Relaxed point defects in PuIr4B4 (P42/n)

Each is one defect in a periodic cell, named by the atoms that it adds and removes. Nearby atoms may have rearranged, and its site needn't be the most stable one. Unless it was free, the lattice is the bulk crystal's, which may come from another functional.

One interstitial H atom (B32HIr32Pu8), relaxed in r2SCAN with the lattice free:
73
Lattice="0.0015 -0.0056 7.9071 7.5771 -7.6886 0.007 7.6347 7.7356 11.8565" pbc="T T T"
B 3.58 -3.117 0.542
Ir 4.854 -4.531 1.402
Ir 1.06 -0.688 2.533
B 3.105 -0.214 2.528
B 7.379 -6.953 3.392
Ir 6.923 -4.904 3.375
B 3.587 -3.126 4.496
Ir 8.286 -2.743 4.502
Ir 3.138 -1.085 4.498
Pu 1.919 1.931 4.983
Ir 4.849 -4.542 5.359
B 6.89 -4.042 5.353
B 4.527 0.221 5.351
B 8.311 -3.607 6.475
Ir 10.355 -3.12 6.473
Ir 1.07 -0.692 6.457
Ir 8.692 -0.693 6.468
B 3.116 -0.227 6.471
Pu 5.704 -1.91 6.871
B 7.389 -6.948 7.331
Ir 6.923 -4.905 7.335
B 7.431 0.713 7.345
Ir 4.479 1.089 7.336
B 4.024 3.141 7.335
Ir 10.757 -1.047 8.445
B 7.83 -0.709 8.45
B 11.215 -3.098 8.455
Ir 8.296 -2.747 8.454
Ir 3.121 -1.077 8.458
Pu 1.929 1.946 8.936
Pu 9.517 1.96 8.95
B 6.897 -4.041 9.307
B 4.521 0.204 9.304
Ir 6.553 0.7 9.311
Ir 4.894 3.145 9.302
B 6.924 3.655 9.315
B 8.31 -3.602 10.432
Ir 10.359 -3.125 10.439
Ir 8.689 -0.699 10.432
B 10.713 -0.173 10.431
B 8.324 4.099 10.432
Pu 13.268 -1.85 10.611
Pu 5.709 -1.92 10.821
B 7.434 0.727 11.284
Ir 4.492 1.084 11.278
Ir 12.099 1.143 11.288
Ir 6.95 2.758 11.279
B 4.033 3.135 11.291
B 11.263 -3.1 12.406
Ir 10.774 -1.065 12.395
B 7.822 -0.706 12.403
Ir 8.212 4.972 12.422
B 7.988 7.142 12.394
H 6.711 5.493 12.589
Pu 9.545 1.951 12.885
B 12.149 0.252 13.251
Ir 6.565 0.719 13.268
Ir 14.173 0.792 13.262
Ir 4.885 3.119 13.268
B 6.997 3.423 13.283
B 10.726 -0.19 14.372
B 8.351 4.054 14.413
Ir 10.349 4.604 14.376
Pu 5.711 5.78 14.703
Ir 12.095 1.138 15.226
B 11.61 3.174 15.234
Ir 6.958 2.746 15.268
B 7.787 7.017 16.347
Ir 8.269 4.984 16.357
B 12.095 0.32 17.203
Ir 14.153 0.787 17.215
Ir 10.346 4.599 18.336
B 11.615 3.177 19.192
